Relaxed point defects in Al2Si2O7 (P21/c)

Each is one defect in a periodic cell, named by the atoms that it adds and removes. Nearby atoms may have rearranged, and its site needn't be the most stable one. Unless it was free, the lattice is the bulk crystal's, which may come from another functional.

One interstitial H atom (Al8HO28Si8, net moment 1 μB), relaxed in r2SCAN with the lattice free:
45
Lattice="6.1472 -0.0137 -0.0482 -0.0174 7.8235 -0.0049 -7.766 15.6587 8.6709" pbc="T T T"
O 5.237 2.991 0.012
Al 5.159 4.857 0.271
Si 2.11 5.844 0.313
O 5.029 6.743 0.266
O 3.357 4.93 0.868
O 3.552 8.849 1.032
O 1.689 6.93 1.368
O 1.268 10.598 1.54
Si 4.654 7.662 1.566
Al 1.551 8.677 1.56
O -0.594 4.604 2.147
O -0.223 8.515 2.182
Si 0.651 11.571 2.706
O -2.104 6.702 2.779
Al -2.387 12.589 2.765
O -2.525 10.845 2.953
O 1.749 12.764 3.237
O 1.967 8.847 3.423
Al 0.163 8.777 4.012
Si -2.933 9.78 4.037
O 0.291 10.657 4.012
O 0.076 14.727 4.278
O -1.713 8.746 4.359
O -1.958 12.823 4.585
Si 1.307 13.711 4.599
Al -1.811 14.71 4.61
O -3.604 14.636 5.225
O -3.367 10.734 5.398
O 0.904 12.609 5.659
O 0.489 16.768 5.847
Al 0.785 10.855 5.866
Si -2.223 11.94 5.948
H -0.766 13.049 6.404
O -1.429 15.014 6.451
O -1.041 18.779 6.486
Al -3.188 14.802 7.093
Si -6.286 15.831 7.072
O -2.959 20.694 7.108
O -3.347 16.543 7.285
O -5.205 14.62 7.61
O -4.995 18.549 7.778
Si -3.751 17.634 8.341
O -6.656 16.73 8.382
Al -6.802 18.603 8.374
O -6.872 20.473 8.644
